Relaxed point defects in Pb2ScTaO6 (R3)

Each is one defect in a periodic cell, named by the atoms that it adds and removes. Nearby atoms may have rearranged, and its site needn't be the most stable one. Unless it was free, the lattice is the bulk crystal's, which may come from another functional.

Tl in place of one Pb atom (O36Pb11Sc6Ta6Tl, charge +1), loosely relaxed in r2SCAN:
60
Lattice="5.7591 -6.65 -4.7391 -2.8795 8.3125 -4.7391 5.7591 6.65 4.7391" pbc="T T T"
O 1.596 3.928 -6.171
O 4.443 -1.006 -6.089
O 5.501 1.679 -6.129
O 4.478 4.368 -6.143
Pb 2.854 1.652 -5.68
Pb -0.008 6.739 -5.675
Pb 5.764 6.662 -5.663
Sc 5.759 3.326 -4.728
Sc 0.021 3.353 -4.733
Sc -2.854 8.28 -4.733
O 6.381 -4.899 -3.711
O 4.297 -2.88 -3.709
O 6.917 -2.231 -3.691
O 3.056 0.071 -3.688
O 7.187 2.234 -3.694
O 1.43 2.286 -3.697
O 4.136 2.606 -3.694
O 5.984 5.102 -3.681
O 0.377 5.198 -3.744
O -1.52 7.115 -3.709
O 7.006 7.649 -3.661
O 1.039 7.994 -3.699
O 4.255 7.259 -3.619
Pb 5.809 0.101 -3.363
Pb 5.76 9.905 -3.36
Pb 2.893 4.935 -3.32
Pb 8.556 4.961 -3.337
Tl -0.009 9.984 -3.208
Ta 5.774 -3.268 -2.372
Ta 2.889 1.652 -2.394
Ta 8.676 1.659 -2.368
Ta -0.054 6.64 -2.376
Ta 5.739 6.649 -2.352
Ta 2.898 11.593 -2.375
O 1.533 0.633 -1.408
O 7.289 0.659 -1.381
O 4.42 1 -1.394
O 2.646 3.329 -1.405
O 8.399 3.321 -1.373
O 7.307 5.981 -1.381
O 1.562 6.061 -1.426
O 1.562 10.563 -1.37
O 5.533 -1.704 -1.291
O 10.162 1.051 -1.271
O 4.46 5.622 -1.293
O 5.579 8.31 -1.341
O 4.401 11.014 -1.344
Pb 5.738 3.289 -0.956
Pb 0.055 3.275 -0.939
Pb 2.895 8.301 -0.91
Sc 5.76 0.041 0.024
Sc 2.847 4.963 0.018
Sc 8.628 4.954 0.014
O 6.088 1.778 1.047
O 6.858 4.352 1.01
O 4.058 3.572 1.062
O 3.125 6.714 1.097
O 4.161 9.285 1.092
Pb 5.821 6.688 1.363
O 5.472 4.979 3.304
